Relaxed surfaces of Mo3Ga (Pm-3n)

Miller indices refer to the conventional cell with roughly a = 4.9 Å. A slab's termination, or an adsorbate's site, needn't be the most stable one. Unless it was free, the lattice is the bulk crystal's, which may come from another functional.

A (100) slab with N added as an adsorbate (Ga8Mo24N), relaxed in RPBE with the first 17 atoms held:
33
Lattice="7.0569 0 0 0 7.0569 0 0 0 24.5599" pbc="T T F"
Mo 1.764 1.764 6.251
Ga 6.959 3.627 7.094
Ga 3.627 6.959 7.094
Mo 6.223 0.96 7.452
Mo 4.362 2.568 7.452
Mo 2.568 4.362 7.452
Mo 0.96 6.223 7.452
Mo 5.293 5.293 8.41
Mo 1.764 1.764 8.538
Mo 4.382 0.894 9.764
Mo 6.203 2.634 9.764
Ga 3.535 3.535 9.842
Mo 0.894 4.382 9.764
Mo 2.634 6.203 9.764
Ga 7.05 7.05 9.842
Mo 5.293 5.293 10.93
Mo 1.764 1.764 11.13
Ga 0.001 3.527 12.21
Ga 3.519 0.009 12.25
Mo 6.159 0.859 12.292
Mo 4.419 2.676 12.278
Mo 2.67 4.427 12.292
Mo 0.853 6.166 12.278
Mo 5.274 5.311 13.513
Mo 1.79 1.738 13.648
Mo 6.154 2.701 14.61
Mo 0.828 4.431 14.61
Mo 4.489 0.886 14.687
Mo 2.642 6.097 14.687
Ga 0.064 0.049 14.897
Ga 3.479 3.464 14.897
Mo 5.245 5.341 15.914
N 3.917 6.668 16.163

A (100) slab with O added as an adsorbate (Ga8Mo24O), relaxed in RPBE with the first 17 atoms held:
33
Lattice="7.0569 0 0 0 7.0569 0 0 0 24.5599" pbc="T T F"
Mo 1.764 1.764 6.251
Ga 6.959 3.627 7.094
Ga 3.627 6.959 7.094
Mo 6.223 0.96 7.452
Mo 4.362 2.568 7.452
Mo 2.568 4.362 7.452
Mo 0.96 6.223 7.452
Mo 5.293 5.293 8.41
Mo 1.764 1.764 8.538
Mo 4.382 0.894 9.764
Mo 6.203 2.634 9.764
Ga 3.535 3.535 9.842
Mo 0.894 4.382 9.764
Mo 2.634 6.203 9.764
Ga 7.05 7.05 9.842
Mo 5.293 5.293 10.93
Mo 1.764 1.764 11.13
Ga 3.525 0.004 12.216
Mo 6.158 0.863 12.268
Mo 4.426 2.678 12.295
Ga 0.009 3.519 12.257
Mo 2.666 4.427 12.268
Mo 0.85 6.159 12.295
Mo 5.297 5.289 13.526
Mo 1.756 1.773 13.643
Mo 4.456 0.84 14.61
Mo 2.689 6.13 14.61
Mo 6.07 2.648 14.672
Mo 0.881 4.516 14.672
Ga 0.057 0.092 14.903
Ga 3.437 3.472 14.903
Mo 5.34 5.246 15.85
O 6.74 3.846 16.225
